Relaxed structures from a DFT study of N on O's site in amorphous In-Ga-Zn oxide (In:Ga:Zn = 1:1:4)

They can include metastable forms and reference structures, such as a clean host or a free molecule. Learned potentials proposed many of the starting structures, and made any amorphous part.

A periodic cell (Ga12In12NO83Zn48, charge +1), relaxed in r2SCAN:
156
Lattice="12.4919 0 0 0 12.4919 0 0 0 12.4919" pbc="T T T"
Zn 0.554 6.912 0.124
Zn 5.398 10.78 0.196
O 2.016 0.468 0.341
O 6.494 4.636 0.338
O 9.659 5.979 0.316
O 5.75 0.183 0.403
In 7.511 6.397 0.359
O 5.485 7.657 0.39
O 2.156 3.89 0.535
Zn 3.872 6.762 0.502
O 11.402 1.175 0.863
O 8.479 2.176 0.86
O 9.661 9.045 0.94
O 8.525 11.818 1.038
Zn 11.64 9.634 1.349
Zn 2.824 11.453 1.391
Ga 7.287 3.417 1.488
Zn 0.441 0.326 1.59
O 4.49 3.022 1.703
O 0.898 10.879 1.791
In 9.699 0.852 1.998
Ga 3.155 4.233 2.023
O 0.235 6.656 2.042
Zn 10.185 5.278 2.059
O 5.707 10.308 2.106
Zn 5.448 0.837 2.185
O 3.712 6.021 2.247
O 7.371 7.387 2.184
Zn 5.649 8.38 2.177
N 5.747 2.727 2.459
Ga 8.948 8.317 2.493
Zn 7.508 11.089 2.485
O 8.328 4.488 2.602
O 3.7 0.01 2.794
O 9.812 6.879 3.145
O 10.805 11.887 3.051
O 0.874 1.489 3.181
In 1.889 6.63 3.236
O 1.863 4.373 3.328
O 11.643 9.19 3.257
O 2.189 8.717 3.426
Ga 0.856 9.945 3.42
Zn 0.193 3.307 3.506
O 11.04 4.258 3.518
Zn 11.6 7.243 3.605
O 8.45 9.746 3.565
Zn 7.688 5.951 3.697
Zn 4.895 11.192 3.668
O 6.595 12.393 3.693
O 9.034 1.687 3.8
Zn 2.72 1.314 3.881
Zn 12.185 0.194 4.104
Zn 9.257 3.546 4.1
O 5.085 8.294 4.06
Zn 10.248 10.409 4.123
Zn 4.772 6.392 4.21
Ga 5.667 3.292 4.303
O 6.017 5.064 4.461
Zn 6.87 8.947 4.733
Ga 7.695 0.895 4.813
O 3.904 2.824 4.761
O 0.717 11.081 4.819
Zn 3.408 8.881 4.949
O 2.973 6.321 5.013
O 7.686 7.311 5.013
Zn 2.451 4.22 5.212
O 3.946 10.794 5.302
O 6.878 2.445 5.43
O 11.743 6.916 5.526
O 0.429 3.654 5.55
O 9.101 4.75 5.724
O 2.284 0.986 5.816
O 11.693 0.642 5.879
In 11.214 4.854 5.926
Zn 2.224 11.551 5.961
O 8.715 0.036 6.106
O 10.428 9.958 6.052
O 6.811 10.276 6.051
Zn 0.626 1.894 6.357
Zn 3.919 1.782 6.453
Ga 10.956 8.214 6.614
O 2.504 8.459 6.59
Ga 5.275 11.009 6.616
In 7.923 6.385 6.742
Zn 11.878 11.212 6.659
Zn 8.562 10.69 6.768
O 5.218 0.332 6.907
Ga 10.142 0.93 6.87
Zn 8.058 3.336 6.898
Ga 2.77 6.635 6.925
O 2.765 4.697 7.059
O 10.056 2.715 7.185
O 9.574 7.437 7.515
O 1.137 11.191 7.576
O 6.853 4.804 7.655
Zn 4.838 4.577 7.922
O 4.371 6.583 7.877
O 11.917 4.93 8.04
Zn 1.274 4.162 8.142
O 11.997 8.576 8.126
O 4.584 10.149 8.097
O 4.474 2.598 8.184
In 1.525 9.199 8.245
O 10.9 12.321 8.198
Ga 5.911 1.351 8.322
O 7.593 1.959 8.264
O 0.616 2.181 8.3
O 7.041 7.579 8.415
Zn 5.198 8.309 8.382
Zn 11.304 3.084 8.632
O 1.697 6.989 8.706
O 8.354 10.415 8.678
Zn 0.647 0.207 8.827
Zn 3.901 11.628 9.023
In 12.092 6.698 9.214
In 8.881 8.445 9.323
O 5.597 0.007 9.625
O 2.602 0.337 9.597
Zn 2.883 2.394 9.552
In 7.039 5.76 9.618
Zn 9.869 11.562 9.587
O 2.318 4.364 9.805
In 3.339 6.253 9.913
Zn 7.19 11.413 9.926
In 8.454 2.422 10.12
O 5.129 5.082 10.115
O 8.599 4.538 10.158
O 10.29 7.138 10.215
O 4.357 8.177 10.217
O 1.526 9.85 10.249
O 10.545 2.712 10.359
O 8.619 0.236 10.63
O 10.077 9.97 10.735
O 12.437 12.024 10.655
Zn 12.084 10.025 10.843
Zn 10.167 5.188 11.042
O 7.604 7.358 10.993
O 6.655 2.262 11.135
O 0.958 2.396 11.152
O 12.222 5.669 11.196
Zn 6.004 8.5 11.179
Zn 1.952 11.757 11.167
Zn 5.151 0.975 11.266
O 3.88 2.388 11.304
Zn 1.052 4.326 11.31
Zn 2.89 8.951 11.32
In 11.681 1.349 11.364
Zn 5.402 3.723 11.489
O 6.882 10.221 11.483
O 2.412 7.027 11.842
Zn 10.364 7.768 12.067
Zn 8.806 10.402 12.219
Zn 7.619 0.726 12.348
Ga 2.374 2.188 12.347
O 12.166 8.651 12.274
O 3.467 10.571 12.259

A periodic cell (Ga12In12NO83Zn48, charge +1), relaxed in HSE06:
156
Lattice="12.4919 0 0 0 12.4919 0 0 0 12.4919" pbc="T T T"
Zn 0.562 6.935 0.122
Zn 5.396 10.788 0.205
O 2.011 0.489 0.344
O 6.508 4.637 0.341
O 9.642 6.001 0.313
O 5.757 0.187 0.403
In 7.502 6.399 0.362
O 5.485 7.661 0.398
O 2.162 3.893 0.54
Zn 3.874 6.768 0.497
O 11.384 1.151 0.848
O 8.466 2.167 0.889
O 9.65 9.051 0.94
O 8.526 11.816 1.049
Zn 11.629 9.643 1.352
Zn 2.812 11.465 1.386
Ga 7.28 3.416 1.498
Zn 0.437 0.342 1.592
O 4.496 3.042 1.723
O 0.897 10.889 1.8
In 9.698 0.844 1.999
Ga 3.156 4.244 2.023
O 0.269 6.674 2.05
Zn 10.158 5.28 2.055
O 5.701 10.312 2.113
Zn 5.453 0.843 2.184
O 3.705 6.027 2.239
O 7.37 7.38 2.18
Zn 5.653 8.386 2.185
N 5.728 2.74 2.455
Ga 8.943 8.312 2.482
Zn 7.504 11.085 2.493
O 8.323 4.48 2.611
O 3.7 0.017 2.792
O 9.81 6.885 3.136
O 10.799 11.889 3.054
O 0.858 1.489 3.189
In 1.91 6.64 3.236
O 1.874 4.382 3.329
O 11.645 9.191 3.251
O 2.18 8.721 3.44
Ga 0.852 9.948 3.417
Zn 0.202 3.324 3.502
O 11.045 4.265 3.499
Zn 11.598 7.244 3.587
O 8.449 9.732 3.559
Zn 7.67 5.945 3.695
Zn 4.894 11.211 3.673
O 6.6 12.403 3.689
O 9.052 1.681 3.799
Zn 2.709 1.313 3.881
Zn 12.175 0.187 4.117
Zn 9.282 3.543 4.095
O 5.087 8.293 4.069
Zn 10.248 10.399 4.118
Zn 4.77 6.395 4.233
Ga 5.665 3.286 4.301
O 6.004 5.055 4.45
Zn 6.881 8.93 4.745
Ga 7.708 0.9 4.803
O 3.907 2.822 4.767
O 0.712 11.075 4.816
O 2.967 6.329 5.016
O 7.667 7.284 5.03
Zn 3.403 8.884 4.955
Zn 2.453 4.224 5.212
O 3.945 10.795 5.305
O 6.885 2.442 5.417
O 0.417 3.662 5.548
O 11.736 6.918 5.516
O 9.134 4.745 5.736
O 2.279 0.989 5.816
O 11.69 0.638 5.89
In 11.229 4.874 5.923
O 10.432 9.949 6.05
O 6.808 10.28 6.041
Zn 2.211 11.554 5.957
O 8.709 0.036 6.101
Zn 3.921 1.772 6.447
Zn 0.617 1.9 6.353
Ga 10.957 8.211 6.608
O 2.52 8.454 6.611
Ga 5.273 10.999 6.615
In 7.949 6.37 6.746
Zn 11.871 11.213 6.672
Zn 8.555 10.693 6.772
O 5.2 0.317 6.927
Ga 10.136 0.913 6.872
Zn 8.061 3.325 6.899
Ga 2.769 6.631 6.933
O 2.749 4.705 7.057
O 10.038 2.688 7.195
O 9.57 7.449 7.505
O 1.137 11.178 7.578
O 6.873 4.809 7.654
Zn 4.854 4.579 7.931
O 4.369 6.572 7.88
O 11.91 4.932 8.041
O 12.006 8.547 8.114
O 4.606 10.144 8.1
O 4.479 2.599 8.178
Zn 1.27 4.164 8.15
In 1.512 9.188 8.238
O 10.876 12.291 8.188
Ga 5.904 1.346 8.322
O 7.576 1.959 8.272
O 0.616 2.182 8.295
O 7.055 7.558 8.423
Zn 5.205 8.294 8.384
Zn 11.297 3.074 8.622
O 1.696 6.983 8.711
O 8.342 10.393 8.681
Zn 0.674 0.205 8.829
Zn 3.923 11.631 9.021
In 12.098 6.69 9.213
In 8.879 8.436 9.307
O 5.599 0.016 9.632
O 2.615 0.336 9.599
Zn 2.907 2.401 9.556
In 7.054 5.749 9.616
Zn 9.846 11.554 9.587
O 2.327 4.371 9.808
In 3.343 6.256 9.905
Zn 7.178 11.399 9.933
In 8.453 2.409 10.111
O 8.607 4.524 10.146
O 5.142 5.093 10.11
O 10.294 7.15 10.197
O 4.365 8.164 10.215
O 1.526 9.844 10.227
O 10.532 2.643 10.333
O 8.595 0.22 10.63
O 10.075 9.966 10.735
O 12.448 12.035 10.654
Zn 12.088 10.034 10.838
Zn 10.143 5.231 11.041
O 7.606 7.333 10.996
O 6.671 2.271 11.137
O 0.949 2.412 11.165
O 12.222 5.684 11.19
Zn 6.013 8.479 11.184
Zn 1.957 11.767 11.169
Zn 5.167 0.992 11.272
O 3.884 2.394 11.311
Zn 1.061 4.343 11.314
Zn 2.896 8.959 11.296
In 11.696 1.35 11.366
Zn 5.421 3.732 11.48
O 6.868 10.21 11.487
O 2.421 7.032 11.832
Zn 10.355 7.796 12.05
Zn 8.794 10.406 12.217
O 3.462 10.583 12.25
Ga 2.374 2.2 12.341
O 12.159 8.664 12.277
Zn 7.628 0.727 12.356

A periodic cell (Ga12In12NO83Zn48, net moment 1 μB), relaxed in r2SCAN:
156
Lattice="12.4919 0 0 0 12.4919 0 0 0 12.4919" pbc="T T T"
Ga 2.503 2.086 0.104
Zn 0.602 7.019 0.077
O 1.958 0.326 0.248
O 2.878 4.656 0.179
Zn 5.414 10.812 0.234
O 9.652 5.981 0.305
O 5.646 0.242 0.389
In 7.463 6.311 0.374
Zn 3.845 6.388 0.39
O 5.383 7.487 0.379
O 6.42 4.539 0.473
O 11.309 0.836 0.788
O 8.585 2.183 0.775
O 9.65 9.066 0.935
O 8.425 11.816 1.055
Zn 2.764 11.327 1.345
Zn 11.622 9.642 1.36
Ga 7.396 3.349 1.53
Zn 0.434 0.267 1.571
O 3.268 2.428 1.792
O 0.854 10.82 1.809
Zn 4.935 1.155 1.939
In 9.659 0.799 2.007
Ga 3.045 4.245 1.958
Zn 10.201 5.305 2.046
O 0.268 6.739 2
Zn 5.551 8.315 2.125
O 5.682 10.256 2.105
O 7.341 7.381 2.155
O 3.806 5.94 2.377
Ga 8.909 8.322 2.463
Zn 7.444 11.107 2.532
N 6.081 2.526 2.634
O 8.381 4.519 2.583
O 3.588 12.409 2.756
O 0.741 1.465 3.146
O 9.811 6.904 3.117
O 10.706 11.866 3.134
O 1.735 4.428 3.238
In 1.933 6.66 3.195
O 11.618 9.187 3.278
O 2.199 8.735 3.439
Zn 0.145 3.286 3.514
O 11.036 4.3 3.538
Ga 0.832 9.924 3.452
Zn 11.608 7.238 3.578
O 8.411 9.726 3.559
Zn 4.916 11.309 3.624
Zn 2.665 1.43 3.697
Zn 7.707 5.974 3.686
O 8.987 1.72 3.782
O 6.616 12.322 3.826
Zn 12.121 0.178 4.116
Zn 9.265 3.569 4.114
O 5.089 8.228 4.053
Zn 4.771 6.308 4.185
Zn 10.194 10.356 4.157
Ga 5.759 3.268 4.363
O 6.096 5.046 4.498
O 3.947 2.893 4.724
Zn 6.84 8.931 4.701
Ga 7.699 0.889 4.845
O 0.688 11.079 4.833
Zn 3.455 8.892 4.934
O 2.95 6.282 5.009
O 7.738 7.328 5.01
Zn 2.449 4.24 5.154
O 3.956 10.807 5.262
O 0.449 3.655 5.546
O 11.752 6.927 5.507
O 6.89 2.408 5.569
O 2.292 1.045 5.703
O 9.129 4.751 5.743
O 11.715 0.658 5.907
In 11.241 4.876 5.92
Zn 2.242 11.608 5.887
O 8.735 0.029 6.132
O 10.43 9.947 6.08
O 6.808 10.173 6.124
Zn 3.936 1.796 6.378
Zn 0.655 1.904 6.375
Ga 10.975 8.208 6.62
O 2.528 8.45 6.563
Ga 5.279 10.994 6.574
Zn 11.899 11.203 6.65
In 7.939 6.393 6.736
Zn 8.556 10.679 6.782
O 5.208 0.322 6.877
Ga 10.158 0.92 6.897
Zn 8.111 3.337 6.949
Ga 2.786 6.622 6.908
O 2.786 4.674 7.04
O 10.079 2.71 7.196
O 9.6 7.427 7.526
O 1.184 11.222 7.541
O 6.891 4.808 7.67
Zn 4.862 4.59 7.879
O 4.4 6.579 7.85
O 11.93 4.947 8.032
O 4.536 2.603 8.132
Zn 1.286 4.164 8.126
O 12.042 8.577 8.114
O 4.548 10.157 8.059
Ga 5.972 1.349 8.245
In 1.571 9.22 8.215
O 10.902 12.287 8.198
O 7.651 1.958 8.322
O 0.598 2.197 8.344
O 7.069 7.57 8.425
Zn 5.231 8.324 8.364
Zn 11.295 3.12 8.648
O 1.731 6.978 8.675
O 8.357 10.411 8.697
Zn 0.637 0.217 8.786
Zn 3.902 11.681 8.938
In 12.127 6.713 9.225
In 8.89 8.448 9.327
O 2.631 0.414 9.547
Zn 3.035 2.436 9.54
O 5.62 0.01 9.557
In 7.062 5.749 9.627
Zn 9.856 11.605 9.616
O 2.337 4.309 9.772
In 3.362 6.271 9.903
Zn 7.173 11.383 9.939
O 5.141 5.077 10.119
In 8.477 2.407 10.213
O 8.614 4.525 10.221
O 10.3 7.148 10.215
O 4.399 8.187 10.168
O 1.536 9.903 10.212
O 10.6 2.721 10.395
O 12.462 12.131 10.602
O 8.567 0.222 10.663
O 10.085 10.009 10.748
Zn 12.093 10.103 10.841
O 7.587 7.322 11.031
Zn 10.224 5.19 11.051
Zn 1.985 11.75 11.077
Zn 5.165 0.964 11.171
O 6.633 2.287 11.166
O 12.282 5.695 11.169
Zn 5.976 8.457 11.257
Zn 2.936 8.974 11.293
In 11.824 1.458 11.44
O 3.852 2.347 11.361
Zn 1.292 4.502 11.426
Zn 5.346 3.741 11.521
O 6.863 10.199 11.501
O 2.4 7.164 11.759
O 0.891 2.715 11.985
Zn 10.35 7.785 12.066
O 12.138 8.708 12.249
Zn 8.796 10.43 12.226
O 3.518 10.557 12.221
Zn 7.55 0.736 12.395

A periodic cell (Ga12In12NO83Zn48, net moment 1 μB), relaxed in HSE06:
156
Lattice="12.4919 0 0 0 12.4919 0 0 0 12.4919" pbc="T T T"
Ga 2.5 2.099 0.097
Zn 0.608 7.033 0.076
O 2.848 4.666 0.187
Zn 5.409 10.823 0.238
O 1.958 0.341 0.254
O 9.632 6.001 0.303
O 5.655 0.249 0.382
In 7.451 6.319 0.377
Zn 3.832 6.399 0.397
O 5.382 7.485 0.389
O 6.443 4.542 0.468
O 11.307 0.854 0.791
O 8.585 2.177 0.797
O 9.643 9.071 0.938
O 8.431 11.818 1.067
Zn 2.753 11.336 1.343
Zn 11.617 9.645 1.365
Ga 7.403 3.353 1.532
Zn 0.432 0.281 1.573
O 3.259 2.443 1.782
O 0.853 10.829 1.819
Zn 4.922 1.166 1.919
In 9.665 0.793 2.008
Ga 3.024 4.253 1.955
Zn 10.179 5.307 2.043
O 0.297 6.75 2.011
Zn 5.557 8.325 2.131
O 5.678 10.262 2.107
O 7.342 7.377 2.153
O 3.792 5.941 2.376
Ga 8.907 8.317 2.456
Zn 7.442 11.103 2.54
N 6.075 2.536 2.627
O 8.38 4.511 2.594
O 3.591 12.42 2.753
O 9.812 6.909 3.108
O 10.708 11.871 3.136
O 0.732 1.468 3.155
O 1.737 4.436 3.247
In 1.946 6.669 3.201
O 11.622 9.187 3.275
Zn 0.149 3.299 3.516
O 11.038 4.305 3.528
O 2.188 8.736 3.455
Ga 0.829 9.927 3.452
Zn 11.606 7.239 3.567
O 8.414 9.713 3.555
Zn 4.919 11.329 3.626
Zn 2.657 1.428 3.696
Zn 7.69 5.969 3.683
O 9.001 1.713 3.779
O 6.624 12.323 3.832
Zn 12.119 0.175 4.129
Zn 9.285 3.564 4.112
O 5.092 8.226 4.059
Zn 10.197 10.35 4.149
Zn 4.762 6.309 4.187
Ga 5.757 3.265 4.362
O 6.08 5.039 4.482
O 3.951 2.892 4.728
Zn 6.852 8.913 4.713
Ga 7.712 0.89 4.837
O 0.686 11.073 4.833
Zn 3.453 8.893 4.939
O 2.945 6.292 5.013
O 7.729 7.303 5.025
Zn 2.45 4.247 5.156
O 3.958 10.808 5.263
O 0.435 3.663 5.55
O 11.745 6.927 5.503
O 6.897 2.405 5.555
O 2.289 1.046 5.704
O 9.156 4.744 5.758
O 11.713 0.653 5.919
In 11.251 4.891 5.92
Zn 2.234 11.61 5.885
O 8.733 0.029 6.131
O 10.435 9.939 6.076
O 6.81 10.177 6.115
Zn 3.936 1.79 6.374
Zn 0.648 1.907 6.37
Ga 10.975 8.206 6.615
O 2.544 8.448 6.585
Ga 5.28 10.986 6.569
In 7.962 6.378 6.741
Zn 11.895 11.203 6.661
Zn 8.553 10.682 6.787
O 5.188 0.309 6.898
Ga 10.156 0.905 6.903
Ga 2.787 6.62 6.916
Zn 8.112 3.327 6.951
O 2.774 4.682 7.037
O 10.066 2.684 7.208
O 9.596 7.437 7.517
O 1.185 11.209 7.545
O 6.905 4.813 7.668
Zn 4.872 4.591 7.89
O 4.396 6.569 7.857
O 11.922 4.949 8.035
O 4.537 2.603 8.13
Zn 1.282 4.17 8.129
O 12.048 8.55 8.104
O 4.574 10.154 8.059
Ga 5.964 1.347 8.246
In 1.557 9.21 8.211
O 10.885 12.263 8.194
O 7.634 1.957 8.327
O 0.606 2.197 8.337
O 7.081 7.55 8.431
Zn 5.237 8.312 8.366
Zn 11.294 3.106 8.64
O 1.729 6.973 8.679
O 8.35 10.391 8.701
Zn 0.663 0.214 8.793
Zn 3.926 11.687 8.929
In 12.13 6.705 9.223
In 8.886 8.438 9.309
Zn 3.043 2.44 9.547
O 5.625 0.019 9.564
O 2.644 0.407 9.553
In 7.072 5.737 9.624
Zn 9.84 11.595 9.618
O 2.342 4.32 9.77
In 3.363 6.273 9.897
Zn 7.165 11.371 9.947
O 5.151 5.088 10.116
In 8.479 2.396 10.196
O 8.626 4.513 10.194
O 10.301 7.164 10.199
O 4.404 8.175 10.167
O 1.536 9.898 10.195
O 10.589 2.65 10.37
O 12.473 12.139 10.608
O 8.55 0.211 10.661
O 10.085 10.008 10.754
Zn 12.097 10.108 10.841
Zn 10.193 5.238 11.048
O 7.583 7.296 11.031
Zn 1.992 11.756 11.083
Zn 5.181 0.985 11.173
O 6.653 2.297 11.165
O 12.277 5.711 11.162
Zn 5.98 8.437 11.261
Zn 2.939 8.979 11.273
In 11.825 1.451 11.445
O 3.856 2.358 11.365
Zn 1.282 4.503 11.414
Zn 5.369 3.748 11.512
O 6.851 10.189 11.507
O 2.408 7.167 11.749
O 0.89 2.709 11.963
Zn 10.342 7.813 12.052
Zn 8.785 10.432 12.229
O 3.511 10.564 12.219
O 12.135 8.716 12.255
Zn 7.563 0.738 12.402

A periodic cell (Ga12In12NO83Zn48, charge -1), relaxed in r2SCAN:
156
Lattice="12.4919 0 0 0 12.4919 0 0 0 12.4919" pbc="T T T"
Zn 0.64 6.996 0.112
O 1.791 0.245 0.208
Ga 2.412 1.997 0.18
O 9.585 5.953 0.19
O 3.287 4.474 0.315
In 7.427 6.385 0.268
O 5.427 7.564 0.335
Zn 5.393 10.836 0.256
O 6.435 4.618 0.42
Zn 4.011 6.292 0.4
O 5.606 0.276 0.52
O 11.165 0.812 0.685
O 9.659 9.057 0.887
O 8.403 11.823 0.998
O 8.241 2.162 1.06
Zn 2.713 11.285 1.28
Zn 11.594 9.625 1.37
Zn 0.231 0.121 1.513
Ga 7.097 3.463 1.698
O 0.825 10.737 1.785
O 3.077 2.202 1.866
Zn 10.127 5.194 1.865
In 9.596 0.809 1.996
O 0.41 6.639 2.033
Zn 4.965 1.217 2.114
Ga 3.717 4 2.131
O 7.376 7.37 2.125
Zn 5.582 8.282 2.14
O 5.708 10.225 2.094
O 4.069 5.976 2.43
Ga 8.942 8.315 2.423
Zn 7.434 11.124 2.485
N 5.464 3.073 2.686
O 8.316 4.476 2.667
O 3.562 12.254 2.735
O 9.88 6.853 2.943
O 0.53 1.402 3.041
O 10.701 11.757 2.988
In 2.143 6.545 3.103
O 11.079 4.167 3.151
Zn 0.294 3.374 3.33
O 2.106 4.291 3.26
O 11.642 9.093 3.283
O 2.238 8.68 3.428
Ga 0.854 9.847 3.442
Zn 2.4 1.153 3.465
Zn 11.665 7.112 3.526
O 8.436 9.752 3.48
Zn 4.928 11.227 3.608
Zn 7.914 6.066 3.69
O 6.579 12.448 3.694
O 9.191 1.633 3.873
Zn 9.418 3.528 4.031
Zn 11.968 0.151 4.091
O 5.182 8.299 4.104
Zn 10.224 10.289 4.124
Zn 4.898 6.367 4.261
Ga 5.858 3.522 4.49
Zn 6.947 8.942 4.703
Ga 7.738 0.89 4.782
O 6.355 5.293 4.752
O 0.685 11.079 4.769
Zn 3.465 8.861 4.937
O 3.062 6.372 5.018
O 8.088 7.485 4.996
Zn 2.441 4.302 5.187
O 3.947 10.816 5.265
O 0.33 3.649 5.378
O 2.337 1.145 5.501
O 7.029 2.459 5.455
O 11.724 6.892 5.49
O 4.318 3.521 5.568
O 9.213 4.717 5.681
Zn 2.226 11.66 5.809
O 11.73 0.63 5.9
In 11.264 4.884 6.042
O 6.827 10.272 6.043
O 8.718 0.007 6.106
O 10.416 9.917 6.058
Zn 0.635 1.959 6.261
Zn 3.94 1.79 6.369
In 7.887 6.332 6.617
Ga 10.915 8.157 6.604
O 2.542 8.487 6.604
Ga 5.281 11.016 6.561
Zn 11.891 11.162 6.623
Zn 8.562 10.675 6.803
O 5.183 0.345 6.899
Ga 10.149 0.888 6.861
Zn 8.133 3.3 6.924
Ga 2.701 6.657 6.912
O 2.36 4.824 7.028
O 10.05 2.666 7.213
Zn 4.843 4.503 7.321
O 9.571 7.334 7.525
O 1.189 11.243 7.485
O 6.863 4.75 7.591
O 4.356 6.439 7.801
O 4.605 10.157 8.049
O 11.861 4.934 8.132
O 12.019 8.55 8.074
O 4.488 2.612 8.207
In 1.526 9.244 8.225
O 10.857 12.233 8.155
Ga 5.902 1.369 8.319
O 7.597 1.935 8.302
O 0.522 2.183 8.256
Zn 1.201 4.107 8.314
O 6.995 7.511 8.289
Zn 5.176 8.27 8.291
Zn 0.609 0.224 8.738
Zn 11.216 3.09 8.676
O 8.337 10.358 8.709
O 1.734 7.057 8.761
Zn 3.897 11.649 8.942
In 12.165 6.725 9.286
In 8.828 8.356 9.285
O 2.595 0.379 9.497
In 6.936 5.7 9.533
O 5.582 0 9.605
Zn 3.079 2.412 9.59
Zn 9.845 11.615 9.63
O 2.353 4.277 9.861
In 3.394 6.226 9.859
Zn 7.164 11.384 9.931
O 8.561 4.534 10.082
O 4.354 8.201 10.094
In 8.381 2.433 10.188
O 10.316 7.131 10.207
O 1.488 9.888 10.238
O 5.138 5.222 10.393
O 10.542 2.793 10.45
O 12.404 12.179 10.54
O 8.53 0.264 10.646
O 10.1 10.038 10.756
O 7.556 7.365 10.89
Zn 12.065 10.097 10.866
Zn 10.181 5.147 10.962
Zn 1.937 11.736 11.025
O 6.536 2.32 11.161
O 12.363 5.68 11.211
Zn 5.935 8.502 11.174
Zn 5.144 0.923 11.257
Zn 2.911 8.904 11.301
In 11.837 1.514 11.42
O 3.756 2.211 11.418
O 6.832 10.228 11.499
Zn 1.459 4.542 11.592
Zn 5.158 3.752 11.655
O 2.476 7.055 11.826
O 0.863 2.776 12.068
Zn 10.373 7.751 12.051
Zn 8.792 10.436 12.201
O 3.516 10.531 12.173
O 12.152 8.666 12.265
Zn 7.487 0.781 12.414

A periodic cell (Ga12In12NO83Zn48, charge -1), relaxed in HSE06:
156
Lattice="12.4919 0 0 0 12.4919 0 0 0 12.4919" pbc="T T T"
Zn 0.647 7.014 0.122
O 1.796 0.253 0.211
Ga 2.414 2.002 0.172
O 9.552 6.011 0.167
O 3.295 4.473 0.311
In 7.409 6.397 0.265
O 5.438 7.564 0.337
Zn 5.396 10.845 0.264
O 6.443 4.628 0.428
Zn 4.007 6.299 0.405
O 5.612 0.285 0.511
O 11.164 0.809 0.693
O 9.66 9.073 0.906
O 8.413 11.842 1.032
O 8.235 2.166 1.085
Zn 2.708 11.289 1.279
Zn 11.594 9.631 1.38
Zn 0.236 0.13 1.518
Ga 7.092 3.47 1.707
Zn 10.098 5.195 1.815
O 0.825 10.741 1.795
O 3.072 2.213 1.857
In 9.607 0.831 2.011
Zn 4.951 1.23 2.093
Ga 3.713 4.006 2.124
O 0.439 6.649 2.052
O 7.385 7.37 2.119
Zn 5.602 8.3 2.139
O 5.714 10.236 2.1
O 4.063 5.98 2.424
Ga 8.952 8.301 2.423
Zn 7.444 11.121 2.509
N 5.452 3.082 2.691
O 8.305 4.479 2.671
O 3.57 12.266 2.728
O 9.892 6.839 2.928
O 0.541 1.386 3.045
O 11.057 4.048 2.954
O 10.697 11.777 3.01
In 2.161 6.555 3.111
Zn 0.286 3.376 3.292
O 2.11 4.296 3.26
O 11.647 9.099 3.29
O 2.232 8.682 3.442
Ga 0.855 9.851 3.445
Zn 2.404 1.157 3.464
Zn 11.665 7.123 3.522
O 8.447 9.731 3.483
Zn 4.929 11.245 3.609
Zn 7.903 6.059 3.682
O 6.587 12.434 3.721
O 9.17 1.642 3.877
Zn 9.471 3.538 3.997
Zn 11.984 0.147 4.105
O 5.197 8.304 4.105
Zn 10.226 10.292 4.124
Zn 4.912 6.375 4.249
Ga 5.844 3.519 4.494
Zn 6.963 8.933 4.716
Ga 7.736 0.895 4.789
O 6.346 5.279 4.761
O 0.692 11.073 4.773
Zn 3.467 8.854 4.94
O 3.087 6.394 5.01
O 8.082 7.458 4.996
Zn 2.445 4.324 5.172
O 0.223 3.622 5.324
O 3.949 10.812 5.266
O 2.336 1.156 5.507
O 6.991 2.443 5.469
O 11.71 6.89 5.492
O 4.305 3.543 5.598
O 9.261 4.702 5.675
Zn 2.224 11.666 5.812
O 11.723 0.609 5.915
O 8.706 0.009 6.116
In 11.288 4.906 6.104
O 10.42 9.91 6.063
O 6.832 10.263 6.056
Zn 0.605 1.972 6.238
Zn 3.936 1.793 6.382
In 7.924 6.307 6.607
Ga 10.918 8.158 6.605
O 2.565 8.484 6.633
Ga 5.281 10.998 6.557
Zn 11.89 11.16 6.646
Zn 8.563 10.678 6.822
O 5.146 0.32 6.931
Ga 10.146 0.867 6.869
Zn 8.147 3.271 6.911
O 2.091 4.922 6.933
Ga 2.676 6.657 6.903
O 10.036 2.634 7.231
Zn 4.937 4.495 7.312
O 9.566 7.338 7.513
O 1.195 11.232 7.493
O 6.916 4.744 7.59
O 4.315 6.363 7.794
O 4.619 10.14 8.044
O 12.035 8.528 8.061
O 0.525 2.187 8.237
O 4.504 2.615 8.207
O 11.813 4.935 8.185
In 1.523 9.239 8.229
O 10.834 12.205 8.156
Ga 5.902 1.356 8.319
O 7.586 1.931 8.314
Zn 1.175 4.108 8.333
O 6.983 7.468 8.27
Zn 5.164 8.236 8.279
Zn 0.646 0.232 8.741
Zn 11.205 3.062 8.683
O 8.341 10.322 8.73
O 1.737 7.077 8.803
Zn 3.93 11.655 8.923
In 12.178 6.735 9.298
In 8.792 8.323 9.255
O 2.618 0.378 9.49
In 6.946 5.68 9.534
O 5.595 0.001 9.613
Zn 3.098 2.412 9.593
Zn 9.84 11.608 9.648
O 2.361 4.282 9.839
In 3.397 6.222 9.858
Zn 7.166 11.369 9.952
O 8.568 4.52 10.075
O 4.363 8.18 10.083
In 8.381 2.418 10.185
O 10.319 7.173 10.185
O 1.5 9.898 10.228
O 10.523 2.709 10.436
O 5.145 5.223 10.376
O 12.431 12.204 10.539
O 8.51 0.252 10.657
O 10.13 10.079 10.808
Zn 10.14 5.224 10.946
O 7.551 7.346 10.87
Zn 12.088 10.125 10.883
Zn 1.96 11.748 11.024
O 6.554 2.335 11.167
O 12.361 5.703 11.213
Zn 5.939 8.493 11.172
Zn 5.165 0.947 11.254
Zn 2.917 8.904 11.281
In 11.836 1.506 11.438
O 3.76 2.214 11.417
O 6.832 10.217 11.515
Zn 1.448 4.54 11.569
Zn 5.168 3.765 11.656
O 2.485 7.054 11.828
O 0.871 2.768 12.038
Zn 10.363 7.818 12.024
O 3.52 10.528 12.176
Zn 8.797 10.463 12.226
O 12.161 8.679 12.275
Zn 7.498 0.788 12.437
